Relaxed structures from a DFT study of W on Ru's site at the coherent twin boundary on (10-12) in Ru (P63/mmc)

They can include metastable forms and reference structures, such as a clean host or a free molecule. Learned potentials proposed many of the starting structures, and made any amorphous part.

A guest at one site (Ru263W), relaxed in r2SCAN:
264
Lattice="8.1128 -6.3332 0 8.1128 6.3332 0 0 0 34.8499" pbc="T T T"
Ru 2.703 -0.398 0.457
Ru 5.408 -0.398 0.458
Ru 8.114 -0.397 0.457
Ru 10.816 -0.397 0.457
Ru 13.522 -0.398 0.458
Ru 8.114 5.935 0.457
Ru 5.409 -4.147 0.976
Ru 8.113 -4.146 0.976
Ru 10.817 -4.146 0.976
Ru 5.409 2.186 0.976
Ru 8.113 2.186 0.976
Ru 10.817 2.186 0.976
Ru 4.056 -2.14 2.013
Ru 6.759 -2.139 2.011
Ru 9.465 -2.139 2.014
Ru 12.171 -2.139 2.011
Ru 6.762 4.194 2.013
Ru 9.465 4.195 2.012
Ru 1.352 0.457 2.557
Ru 4.056 0.454 2.556
Ru 6.761 0.455 2.552
Ru 9.465 0.454 2.557
Ru 12.168 0.455 2.552
Ru 14.874 0.454 2.556
Ru 5.409 -3.862 3.606
Ru 8.113 -3.859 3.612
Ru 10.817 -3.859 3.612
Ru 5.408 2.471 3.606
Ru 8.114 2.472 3.612
Ru 10.816 2.472 3.612
Ru 2.704 -1.27 4.105
Ru 5.408 -1.273 4.104
Ru 8.117 -1.272 4.102
Ru 10.813 -1.272 4.102
Ru 13.522 -1.273 4.104
Ru 8.113 5.064 4.105
Ru 1.352 0.721 5.185
Ru 4.055 0.718 5.186
Ru 6.761 0.719 5.184
Ru 9.465 0.713 5.193
Ru 12.169 0.719 5.184
Ru 14.875 0.718 5.186
Ru 4.058 -3.033 5.707
Ru 6.761 -3.04 5.709
Ru 9.465 -3.029 5.722
Ru 12.169 -3.04 5.709
Ru 6.759 3.3 5.707
Ru 9.465 3.298 5.72
Ru 2.702 -1.035 6.686
Ru 5.403 -1.043 6.679
Ru 8.097 -1.033 6.694
Ru 10.833 -1.033 6.694
Ru 13.526 -1.043 6.679
Ru 8.115 5.298 6.686
Ru 8.114 -4.645 7.323
Ru 2.703 1.688 7.323
Ru 5.407 1.703 7.331
Ru 8.107 1.703 7.327
Ru 10.823 1.703 7.327
Ru 13.523 1.703 7.331
Ru 9.465 -2.767 8.64
Ru 4.059 -2.74 8.64
Ru 6.764 -2.743 8.64
Ru 12.166 -2.743 8.64
Ru 1.352 -0.162 8.64
Ru 4.059 -0.155 8.64
Ru 6.697 -0.153 8.64
W 9.465 -0.162 8.64
Ru 12.233 -0.153 8.64
Ru 14.871 -0.155 8.64
Ru 6.758 3.593 8.64
Ru 9.465 3.58 8.64
Ru 5.407 1.703 9.949
Ru 13.523 1.703 9.949
Ru 8.114 -4.645 9.956
Ru 2.703 1.688 9.956
Ru 8.107 1.703 9.952
Ru 10.823 1.703 9.952
Ru 2.702 -1.035 10.593
Ru 5.403 -1.043 10.6
Ru 8.097 -1.033 10.585
Ru 10.833 -1.033 10.585
Ru 13.526 -1.043 10.6
Ru 8.115 5.298 10.593
Ru 4.058 -3.033 11.572
Ru 6.761 -3.04 11.57
Ru 9.465 -3.029 11.557
Ru 12.169 -3.04 11.57
Ru 6.759 3.3 11.572
Ru 9.465 3.298 11.559
Ru 1.352 0.721 12.094
Ru 4.055 0.718 12.093
Ru 6.761 0.719 12.095
Ru 9.465 0.713 12.086
Ru 12.169 0.719 12.095
Ru 14.875 0.718 12.093
Ru 2.704 -1.27 13.174
Ru 5.408 -1.273 13.175
Ru 8.117 -1.272 13.177
Ru 10.813 -1.272 13.177
Ru 13.522 -1.273 13.175
Ru 8.113 5.064 13.174
Ru 5.409 -3.862 13.673
Ru 8.113 -3.859 13.667
Ru 10.817 -3.859 13.667
Ru 5.408 2.471 13.673
Ru 8.114 2.472 13.667
Ru 10.816 2.472 13.667
Ru 1.352 0.457 14.723
Ru 4.056 0.454 14.724
Ru 6.761 0.455 14.727
Ru 9.465 0.454 14.722
Ru 12.168 0.455 14.727
Ru 14.874 0.454 14.724
Ru 4.056 -2.14 15.267
Ru 6.759 -2.139 15.268
Ru 9.465 -2.139 15.265
Ru 12.171 -2.139 15.268
Ru 6.762 4.194 15.267
Ru 9.465 4.195 15.267
Ru 5.409 -4.147 16.303
Ru 8.113 -4.146 16.303
Ru 10.817 -4.146 16.303
Ru 5.409 2.186 16.303
Ru 8.113 2.186 16.303
Ru 10.817 2.186 16.303
Ru 2.703 -0.398 16.822
Ru 5.408 -0.398 16.821
Ru 8.114 -0.397 16.822
Ru 10.816 -0.397 16.822
Ru 13.522 -0.398 16.821
Ru 8.114 5.935 16.822
Ru 4.056 -2.418 17.889
Ru 6.761 -2.417 17.889
Ru 9.465 -2.418 17.888
Ru 12.169 -2.417 17.889
Ru 6.761 3.915 17.889
Ru 9.465 3.915 17.89
Ru 6.761 -5.001 18.407
Ru 9.465 -5.002 18.408
Ru 4.056 1.332 18.407
Ru 6.761 1.331 18.408
Ru 9.465 1.332 18.408
Ru 12.169 1.331 18.408
Ru 2.705 -0.677 19.445
Ru 5.409 -0.677 19.445
Ru 8.113 -0.676 19.445
Ru 10.817 -0.676 19.445
Ru 13.521 -0.677 19.445
Ru 8.113 5.656 19.445
Ru 5.409 -3.27 19.985
Ru 8.113 -3.27 19.985
Ru 10.817 -3.27 19.985
Ru 5.408 3.063 19.985
Ru 8.113 3.064 19.985
Ru 10.817 3.064 19.985
Ru 1.352 1.045 21.043
Ru 4.056 1.045 21.042
Ru 6.761 1.045 21.042
Ru 9.465 1.044 21.043
Ru 12.169 1.045 21.042
Ru 14.874 1.045 21.042
Ru 4.057 -1.544 21.537
Ru 6.761 -1.544 21.537
Ru 9.465 -1.545 21.537
Ru 12.169 -1.544 21.537
Ru 6.76 4.789 21.537
Ru 9.465 4.789 21.536
Ru 5.408 -3.534 22.615
Ru 8.113 -3.534 22.615
Ru 10.817 -3.534 22.615
Ru 5.409 2.799 22.615
Ru 8.113 2.799 22.615
Ru 10.817 2.799 22.615
Ru 8.112 -6.115 23.147
Ru 2.705 0.218 23.147
Ru 5.408 0.218 23.146
Ru 8.113 0.218 23.147
Ru 10.817 0.218 23.147
Ru 13.522 0.218 23.146
Ru 4.056 -1.78 24.115
Ru 6.761 -1.779 24.115
Ru 9.465 -1.78 24.115
Ru 12.169 -1.779 24.115
Ru 6.761 4.553 24.115
Ru 9.465 4.554 24.115
Ru 6.761 -4.509 24.756
Ru 9.465 -4.508 24.755
Ru 4.056 1.824 24.756
Ru 6.761 1.824 24.756
Ru 9.465 1.824 24.755
Ru 12.169 1.824 24.756
Ru 5.408 -2.657 26.065
Ru 8.112 -2.656 26.065
Ru 10.818 -2.656 26.065
Ru 2.704 -0.067 26.065
Ru 5.408 -0.068 26.065
Ru 8.113 -0.067 26.065
Ru 10.817 -0.067 26.065
Ru 13.522 -0.068 26.065
Ru 5.409 3.677 26.065
Ru 8.113 3.676 26.065
Ru 10.817 3.676 26.065
Ru 8.113 6.266 26.065
Ru 6.761 -4.509 27.373
Ru 9.465 -4.508 27.374
Ru 4.056 1.824 27.373
Ru 6.761 1.824 27.374
Ru 9.465 1.824 27.374
Ru 12.169 1.824 27.374
Ru 4.056 -1.78 28.014
Ru 6.761 -1.779 28.014
Ru 9.465 -1.78 28.014
Ru 12.169 -1.779 28.014
Ru 6.761 4.553 28.014
Ru 9.465 4.554 28.014
Ru 8.112 -6.115 28.982
Ru 2.705 0.218 28.982
Ru 5.408 0.218 28.983
Ru 8.113 0.218 28.982
Ru 10.817 0.218 28.982
Ru 13.522 0.218 28.983
Ru 5.408 -3.534 29.514
Ru 8.113 -3.534 29.514
Ru 10.817 -3.534 29.514
Ru 5.409 2.799 29.514
Ru 8.113 2.799 29.515
Ru 10.817 2.799 29.515
Ru 4.057 -1.544 30.592
Ru 6.761 -1.544 30.592
Ru 9.465 -1.545 30.593
Ru 12.169 -1.544 30.592
Ru 6.76 4.789 30.592
Ru 9.465 4.789 30.593
Ru 1.352 1.045 31.086
Ru 4.056 1.045 31.087
Ru 6.761 1.045 31.087
Ru 9.465 1.044 31.086
Ru 12.169 1.045 31.087
Ru 14.874 1.045 31.087
Ru 5.409 -3.27 32.144
Ru 8.113 -3.27 32.144
Ru 10.817 -3.27 32.144
Ru 5.408 3.063 32.144
Ru 8.113 3.064 32.144
Ru 10.817 3.064 32.144
Ru 2.705 -0.677 32.684
Ru 5.409 -0.677 32.685
Ru 8.113 -0.676 32.684
Ru 10.817 -0.676 32.684
Ru 13.521 -0.677 32.685
Ru 8.113 5.656 32.684
Ru 6.761 -5.001 33.722
Ru 9.465 -5.002 33.721
Ru 4.056 1.332 33.722
Ru 6.761 1.331 33.721
Ru 9.465 1.332 33.721
Ru 12.169 1.331 33.721
Ru 4.056 -2.418 34.24
Ru 6.761 -2.417 34.24
Ru 9.465 -2.418 34.241
Ru 12.169 -2.417 34.24
Ru 6.761 3.915 34.24
Ru 9.465 3.915 34.239

A guest at one site (Ru263W), relaxed in r2SCAN:
264
Lattice="8.1128 -6.3332 0 8.1128 6.3332 0 0 0 34.8499" pbc="T T T"
Ru 2.705 -0.399 0.459
Ru 5.408 -0.398 0.46
Ru 8.113 -0.398 0.46
Ru 10.817 -0.398 0.46
Ru 13.522 -0.398 0.46
Ru 8.113 5.935 0.459
Ru 5.409 -4.147 0.978
Ru 8.112 -4.147 0.977
Ru 10.818 -4.147 0.977
Ru 5.409 2.186 0.978
Ru 8.114 2.186 0.978
Ru 10.816 2.186 0.978
Ru 4.057 -2.139 2.015
Ru 6.762 -2.138 2.015
Ru 9.465 -2.141 2.017
Ru 12.168 -2.138 2.015
Ru 6.76 4.194 2.015
Ru 9.465 4.196 2.016
Ru 1.352 0.455 2.558
Ru 4.056 0.454 2.558
Ru 6.761 0.455 2.556
Ru 9.465 0.453 2.559
Ru 12.169 0.455 2.556
Ru 14.874 0.454 2.558
Ru 5.407 -3.862 3.614
Ru 8.11 -3.861 3.609
Ru 10.82 -3.861 3.609
Ru 5.411 2.471 3.614
Ru 8.112 2.473 3.614
Ru 10.818 2.473 3.614
Ru 2.704 -1.27 4.108
Ru 5.41 -1.273 4.108
Ru 8.112 -1.27 4.112
Ru 10.818 -1.27 4.112
Ru 13.519 -1.273 4.108
Ru 8.113 5.063 4.108
Ru 1.352 0.727 5.193
Ru 4.058 0.717 5.18
Ru 6.758 0.724 5.184
Ru 9.465 0.719 5.189
Ru 12.172 0.724 5.184
Ru 14.872 0.717 5.18
Ru 4.058 -3.032 5.72
Ru 6.762 -3.036 5.717
Ru 9.465 -3.028 5.72
Ru 12.168 -3.036 5.717
Ru 6.759 3.301 5.72
Ru 9.465 3.3 5.715
Ru 2.703 -1.041 6.688
Ru 5.413 -1.038 6.689
Ru 8.105 -1.037 6.693
Ru 10.825 -1.037 6.693
Ru 13.517 -1.038 6.689
Ru 8.114 5.292 6.688
Ru 8.105 -4.663 7.31
Ru 2.712 1.671 7.31
Ru 5.404 1.695 7.329
Ru 8.115 1.703 7.327
Ru 10.815 1.703 7.327
Ru 13.526 1.695 7.329
Ru 4.051 -2.747 8.64
Ru 6.782 -2.727 8.64
W 9.465 -2.743 8.64
Ru 12.148 -2.727 8.64
Ru 1.352 -0.155 8.64
Ru 4.057 -0.167 8.64
Ru 14.873 -0.167 8.64
Ru 6.763 -0.141 8.64
Ru 9.465 -0.15 8.64
Ru 12.167 -0.141 8.64
Ru 6.766 3.586 8.64
Ru 9.465 3.589 8.64
Ru 8.105 -4.663 9.969
Ru 2.712 1.671 9.969
Ru 5.404 1.695 9.951
Ru 8.115 1.703 9.953
Ru 10.815 1.703 9.953
Ru 13.526 1.695 9.951
Ru 2.703 -1.041 10.591
Ru 5.413 -1.038 10.59
Ru 8.105 -1.037 10.586
Ru 10.825 -1.037 10.586
Ru 13.517 -1.038 10.59
Ru 8.114 5.292 10.591
Ru 4.058 -3.032 11.559
Ru 6.762 -3.036 11.562
Ru 9.465 -3.028 11.56
Ru 12.168 -3.036 11.562
Ru 6.759 3.301 11.559
Ru 9.465 3.3 11.564
Ru 1.352 0.727 12.086
Ru 4.058 0.717 12.099
Ru 6.758 0.724 12.095
Ru 9.465 0.719 12.091
Ru 12.172 0.724 12.095
Ru 14.872 0.717 12.099
Ru 2.704 -1.27 13.172
Ru 5.41 -1.273 13.171
Ru 8.112 -1.27 13.168
Ru 10.818 -1.27 13.168
Ru 13.519 -1.273 13.171
Ru 8.113 5.063 13.172
Ru 5.407 -3.862 13.665
Ru 8.11 -3.861 13.67
Ru 10.82 -3.861 13.67
Ru 5.411 2.471 13.665
Ru 8.112 2.473 13.665
Ru 10.818 2.473 13.665
Ru 1.352 0.455 14.722
Ru 4.056 0.454 14.721
Ru 6.761 0.455 14.723
Ru 9.465 0.453 14.721
Ru 12.169 0.455 14.723
Ru 14.874 0.454 14.721
Ru 4.057 -2.139 15.264
Ru 6.762 -2.138 15.264
Ru 9.465 -2.141 15.262
Ru 12.168 -2.138 15.264
Ru 6.76 4.194 15.264
Ru 9.465 4.196 15.263
Ru 5.409 -4.147 16.301
Ru 8.112 -4.147 16.302
Ru 10.818 -4.147 16.302
Ru 5.409 2.186 16.301
Ru 8.114 2.186 16.301
Ru 10.816 2.186 16.301
Ru 2.705 -0.399 16.82
Ru 5.408 -0.398 16.819
Ru 8.113 -0.398 16.819
Ru 10.817 -0.398 16.819
Ru 13.522 -0.398 16.819
Ru 8.113 5.935 16.82
Ru 4.056 -2.418 17.886
Ru 6.761 -2.418 17.887
Ru 9.465 -2.418 17.886
Ru 12.169 -2.418 17.887
Ru 6.761 3.915 17.886
Ru 9.465 3.915 17.887
Ru 6.761 -5.002 18.406
Ru 9.465 -5.002 18.406
Ru 4.056 1.332 18.406
Ru 6.761 1.331 18.406
Ru 9.465 1.331 18.406
Ru 12.169 1.331 18.406
Ru 2.704 -0.677 19.443
Ru 5.408 -0.677 19.443
Ru 8.113 -0.677 19.443
Ru 10.817 -0.677 19.443
Ru 13.522 -0.677 19.443
Ru 8.113 5.656 19.443
Ru 5.409 -3.27 19.984
Ru 8.113 -3.27 19.983
Ru 10.817 -3.27 19.983
Ru 5.408 3.063 19.984
Ru 8.113 3.063 19.984
Ru 10.817 3.063 19.984
Ru 1.352 1.044 21.041
Ru 4.056 1.044 21.041
Ru 6.761 1.044 21.041
Ru 9.465 1.045 21.041
Ru 12.169 1.044 21.041
Ru 14.874 1.044 21.041
Ru 4.056 -1.545 21.536
Ru 6.761 -1.544 21.536
Ru 9.465 -1.545 21.536
Ru 12.169 -1.544 21.536
Ru 6.761 4.789 21.536
Ru 9.465 4.789 21.536
Ru 5.409 -3.534 22.614
Ru 8.113 -3.534 22.614
Ru 10.817 -3.534 22.614
Ru 5.409 2.799 22.614
Ru 8.113 2.799 22.614
Ru 10.817 2.799 22.614
Ru 8.113 -6.115 23.146
Ru 2.704 0.218 23.146
Ru 5.409 0.218 23.146
Ru 8.113 0.218 23.145
Ru 10.817 0.218 23.145
Ru 13.521 0.218 23.146
Ru 4.056 -1.78 24.114
Ru 6.761 -1.78 24.114
Ru 9.465 -1.78 24.114
Ru 12.169 -1.78 24.114
Ru 6.761 4.553 24.114
Ru 9.465 4.553 24.114
Ru 6.761 -4.509 24.755
Ru 9.465 -4.509 24.755
Ru 4.056 1.824 24.755
Ru 6.761 1.824 24.755
Ru 9.465 1.824 24.755
Ru 12.169 1.824 24.755
Ru 5.409 -2.657 26.065
Ru 8.113 -2.656 26.065
Ru 10.817 -2.656 26.065
Ru 2.704 -0.067 26.065
Ru 5.409 -0.067 26.065
Ru 8.113 -0.067 26.065
Ru 10.817 -0.067 26.065
Ru 13.521 -0.067 26.065
Ru 5.409 3.677 26.065
Ru 8.113 3.677 26.065
Ru 10.817 3.677 26.065
Ru 8.113 6.266 26.065
Ru 6.761 -4.509 27.374
Ru 9.465 -4.509 27.374
Ru 4.056 1.824 27.374
Ru 6.761 1.824 27.374
Ru 9.465 1.824 27.374
Ru 12.169 1.824 27.374
Ru 4.056 -1.78 28.015
Ru 6.761 -1.78 28.015
Ru 9.465 -1.78 28.015
Ru 12.169 -1.78 28.015
Ru 6.761 4.553 28.015
Ru 9.465 4.553 28.015
Ru 8.113 -6.115 28.983
Ru 2.704 0.218 28.983
Ru 5.409 0.218 28.983
Ru 8.113 0.218 28.984
Ru 10.817 0.218 28.984
Ru 13.521 0.218 28.983
Ru 5.409 -3.534 29.515
Ru 8.113 -3.534 29.515
Ru 10.817 -3.534 29.515
Ru 5.409 2.799 29.515
Ru 8.113 2.799 29.515
Ru 10.817 2.799 29.515
Ru 4.056 -1.545 30.593
Ru 6.761 -1.544 30.593
Ru 9.465 -1.545 30.593
Ru 12.169 -1.544 30.593
Ru 6.761 4.789 30.593
Ru 9.465 4.789 30.594
Ru 1.352 1.044 31.088
Ru 4.056 1.044 31.088
Ru 6.761 1.044 31.088
Ru 9.465 1.045 31.088
Ru 12.169 1.044 31.088
Ru 14.874 1.044 31.088
Ru 5.409 -3.27 32.145
Ru 8.113 -3.27 32.146
Ru 10.817 -3.27 32.146
Ru 5.408 3.063 32.145
Ru 8.113 3.063 32.145
Ru 10.817 3.063 32.145
Ru 2.704 -0.677 32.686
Ru 5.408 -0.677 32.686
Ru 8.113 -0.677 32.686
Ru 10.817 -0.677 32.686
Ru 13.522 -0.677 32.686
Ru 8.113 5.656 32.686
Ru 6.761 -5.002 33.723
Ru 9.465 -5.002 33.723
Ru 4.056 1.332 33.723
Ru 6.761 1.331 33.723
Ru 9.465 1.331 33.723
Ru 12.169 1.331 33.723
Ru 4.056 -2.418 34.243
Ru 6.761 -2.418 34.242
Ru 9.465 -2.418 34.243
Ru 12.169 -2.418 34.242
Ru 6.761 3.915 34.243
Ru 9.465 3.915 34.242

A guest at one site (Ru263W), relaxed in r2SCAN:
264
Lattice="8.1128 -6.3332 0 8.1128 6.3332 0 0 0 34.8499" pbc="T T T"
Ru 2.705 -0.398 0.455
Ru 5.409 -0.4 0.457
Ru 8.113 -0.399 0.456
Ru 10.817 -0.4 0.457
Ru 13.52 -0.398 0.455
Ru 8.113 5.934 0.458
Ru 5.409 -4.146 0.973
Ru 8.113 -4.149 0.977
Ru 10.817 -4.146 0.973
Ru 5.408 2.183 0.977
Ru 8.113 2.187 0.978
Ru 10.818 2.183 0.977
Ru 4.056 -2.142 2.009
Ru 6.76 -2.139 2.015
Ru 9.465 -2.139 2.015
Ru 12.17 -2.142 2.009
Ru 6.761 4.193 2.014
Ru 9.464 4.193 2.014
Ru 1.349 0.451 2.55
Ru 14.877 0.451 2.55
Ru 4.059 0.448 2.557
Ru 12.167 0.448 2.557
Ru 6.759 0.454 2.553
Ru 9.467 0.454 2.553
Ru 5.407 -3.863 3.608
Ru 8.113 -3.862 3.612
Ru 10.819 -3.863 3.608
Ru 5.408 2.472 3.613
Ru 8.113 2.471 3.609
Ru 10.818 2.472 3.613
Ru 2.706 -1.279 4.101
Ru 5.404 -1.267 4.102
Ru 8.113 -1.275 4.109
Ru 10.822 -1.267 4.102
Ru 13.52 -1.279 4.101
Ru 8.113 5.066 4.115
Ru 1.356 0.713 5.183
Ru 4.055 0.716 5.186
Ru 6.763 0.714 5.186
Ru 9.463 0.714 5.186
Ru 12.17 0.716 5.186
Ru 14.87 0.713 5.183
Ru 4.057 -3.035 5.718
Ru 6.755 -3.026 5.708
Ru 9.471 -3.026 5.708
Ru 12.169 -3.035 5.718
Ru 6.759 3.293 5.71
Ru 9.466 3.293 5.71
Ru 2.705 -1.038 6.683
Ru 5.409 -1.033 6.693
Ru 8.113 -1.038 6.688
Ru 10.817 -1.033 6.693
Ru 13.52 -1.038 6.683
Ru 8.113 5.282 6.694
W 8.113 -4.602 7.326
Ru 2.726 1.689 7.336
Ru 5.412 1.691 7.329
Ru 8.113 1.7 7.331
Ru 10.813 1.691 7.329
Ru 13.499 1.689 7.336
Ru 4.045 -2.755 8.637
Ru 12.181 -2.755 8.637
Ru 1.369 -0.156 8.635
Ru 4.043 -0.165 8.645
Ru 6.776 -0.156 8.639
Ru 9.45 -0.156 8.639
Ru 12.183 -0.165 8.645
Ru 14.856 -0.156 8.635
Ru 6.766 3.58 8.647
Ru 9.46 3.58 8.647
Ru 6.743 -2.744 8.665
Ru 9.483 -2.744 8.665
Ru 2.704 1.699 9.95
Ru 13.522 1.699 9.95
Ru 8.113 -4.651 9.972
Ru 5.41 1.691 9.953
Ru 8.113 1.695 9.952
Ru 10.816 1.691 9.953
Ru 2.705 -1.034 10.605
Ru 5.41 -1.025 10.595
Ru 8.113 -1.039 10.594
Ru 10.816 -1.025 10.595
Ru 13.52 -1.034 10.605
Ru 8.113 5.315 10.585
Ru 4.057 -3.031 11.563
Ru 6.757 -3.029 11.562
Ru 9.469 -3.029 11.562
Ru 12.168 -3.031 11.563
Ru 6.764 3.305 11.558
Ru 9.462 3.305 11.558
Ru 1.357 0.717 12.1
Ru 4.058 0.721 12.092
Ru 6.761 0.722 12.096
Ru 9.465 0.722 12.096
Ru 12.167 0.721 12.092
Ru 14.868 0.717 12.1
Ru 2.704 -1.267 13.174
Ru 5.409 -1.267 13.175
Ru 8.113 -1.27 13.171
Ru 10.817 -1.267 13.175
Ru 13.521 -1.267 13.174
Ru 8.113 5.061 13.173
Ru 5.408 -3.855 13.669
Ru 8.113 -3.86 13.669
Ru 10.818 -3.855 13.669
Ru 5.41 2.476 13.666
Ru 8.113 2.479 13.665
Ru 10.816 2.476 13.666
Ru 1.353 0.457 14.727
Ru 4.057 0.456 14.725
Ru 6.761 0.457 14.725
Ru 9.464 0.457 14.725
Ru 12.169 0.456 14.725
Ru 14.873 0.457 14.727
Ru 4.057 -2.137 15.265
Ru 6.761 -2.137 15.264
Ru 9.464 -2.137 15.264
Ru 12.169 -2.137 15.265
Ru 6.761 4.196 15.266
Ru 9.465 4.196 15.266
Ru 5.409 -4.145 16.303
Ru 8.113 -4.145 16.302
Ru 10.817 -4.145 16.303
Ru 5.409 2.189 16.301
Ru 8.113 2.186 16.303
Ru 10.817 2.189 16.301
Ru 2.704 -0.395 16.821
Ru 5.408 -0.396 16.822
Ru 8.113 -0.396 16.821
Ru 10.817 -0.396 16.822
Ru 13.521 -0.395 16.821
Ru 8.113 5.937 16.822
Ru 4.056 -2.417 17.888
Ru 6.761 -2.416 17.888
Ru 9.465 -2.416 17.888
Ru 12.169 -2.417 17.888
Ru 6.76 3.917 17.888
Ru 9.465 3.917 17.888
Ru 6.761 -5.001 18.407
Ru 9.465 -5.001 18.407
Ru 4.057 1.332 18.407
Ru 6.76 1.332 18.407
Ru 9.465 1.332 18.407
Ru 12.169 1.332 18.407
Ru 2.704 -0.676 19.444
Ru 5.409 -0.676 19.443
Ru 8.113 -0.676 19.444
Ru 10.817 -0.676 19.443
Ru 13.522 -0.676 19.444
Ru 8.113 5.657 19.444
Ru 5.408 -3.269 19.985
Ru 8.113 -3.269 19.984
Ru 10.817 -3.269 19.985
Ru 5.409 3.064 19.984
Ru 8.113 3.064 19.985
Ru 10.817 3.064 19.984
Ru 1.352 1.045 21.042
Ru 4.056 1.045 21.042
Ru 6.76 1.046 21.042
Ru 9.465 1.046 21.042
Ru 12.169 1.045 21.042
Ru 14.873 1.045 21.042
Ru 4.057 -1.544 21.536
Ru 6.761 -1.544 21.536
Ru 9.465 -1.544 21.536
Ru 12.169 -1.544 21.536
Ru 6.761 4.789 21.536
Ru 9.465 4.789 21.536
Ru 5.409 -3.534 22.614
Ru 8.113 -3.534 22.614
Ru 10.817 -3.534 22.614
Ru 5.409 2.799 22.614
Ru 8.113 2.799 22.614
Ru 10.817 2.799 22.614
Ru 8.113 -6.115 23.146
Ru 2.704 0.218 23.146
Ru 5.409 0.218 23.145
Ru 8.113 0.218 23.146
Ru 10.817 0.218 23.145
Ru 13.521 0.218 23.146
Ru 4.056 -1.78 24.114
Ru 6.761 -1.78 24.114
Ru 9.465 -1.78 24.114
Ru 12.169 -1.78 24.114
Ru 6.76 4.554 24.114
Ru 9.465 4.554 24.114
Ru 6.761 -4.509 24.755
Ru 9.465 -4.509 24.755
Ru 4.056 1.824 24.755
Ru 6.761 1.824 24.755
Ru 9.465 1.824 24.755
Ru 12.169 1.824 24.755
Ru 5.409 -2.657 26.064
Ru 8.113 -2.657 26.064
Ru 10.817 -2.657 26.064
Ru 2.704 -0.068 26.064
Ru 5.409 -0.068 26.064
Ru 8.113 -0.068 26.063
Ru 10.817 -0.068 26.064
Ru 13.521 -0.068 26.064
Ru 5.409 3.676 26.064
Ru 8.113 3.676 26.064
Ru 10.817 3.676 26.064
Ru 8.113 6.265 26.064
Ru 6.761 -4.509 27.373
Ru 9.465 -4.509 27.373
Ru 4.056 1.824 27.373
Ru 6.761 1.824 27.373
Ru 9.465 1.824 27.373
Ru 12.169 1.824 27.373
Ru 4.056 -1.78 28.014
Ru 6.761 -1.78 28.014
Ru 9.465 -1.78 28.014
Ru 12.169 -1.78 28.014
Ru 6.76 4.553 28.014
Ru 9.465 4.553 28.014
Ru 8.113 -6.116 28.982
Ru 2.704 0.217 28.982
Ru 5.408 0.217 28.981
Ru 8.113 0.217 28.983
Ru 10.817 0.217 28.981
Ru 13.521 0.217 28.982
Ru 5.409 -3.535 29.514
Ru 8.113 -3.535 29.514
Ru 10.817 -3.535 29.514
Ru 5.409 2.798 29.514
Ru 8.113 2.798 29.513
Ru 10.817 2.798 29.514
Ru 4.056 -1.546 30.592
Ru 6.761 -1.545 30.592
Ru 9.465 -1.545 30.592
Ru 12.169 -1.546 30.592
Ru 6.761 4.788 30.592
Ru 9.465 4.788 30.592
Ru 1.352 1.044 31.086
Ru 4.057 1.044 31.086
Ru 6.76 1.044 31.086
Ru 9.465 1.044 31.086
Ru 12.169 1.044 31.086
Ru 14.873 1.044 31.086
Ru 5.408 -3.271 32.144
Ru 8.113 -3.271 32.144
Ru 10.817 -3.271 32.144
Ru 5.409 3.062 32.143
Ru 8.113 3.062 32.144
Ru 10.817 3.062 32.143
Ru 2.704 -0.678 32.684
Ru 5.409 -0.678 32.684
Ru 8.113 -0.678 32.684
Ru 10.817 -0.678 32.684
Ru 13.522 -0.678 32.684
Ru 8.113 5.655 32.684
Ru 6.761 -5.003 33.721
Ru 9.465 -5.003 33.721
Ru 4.056 1.329 33.721
Ru 6.761 1.33 33.721
Ru 9.464 1.33 33.721
Ru 12.169 1.329 33.721
Ru 4.056 -2.42 34.24
Ru 6.761 -2.419 34.241
Ru 9.465 -2.419 34.241
Ru 12.169 -2.42 34.24
Ru 6.761 3.914 34.24
Ru 9.465 3.914 34.24
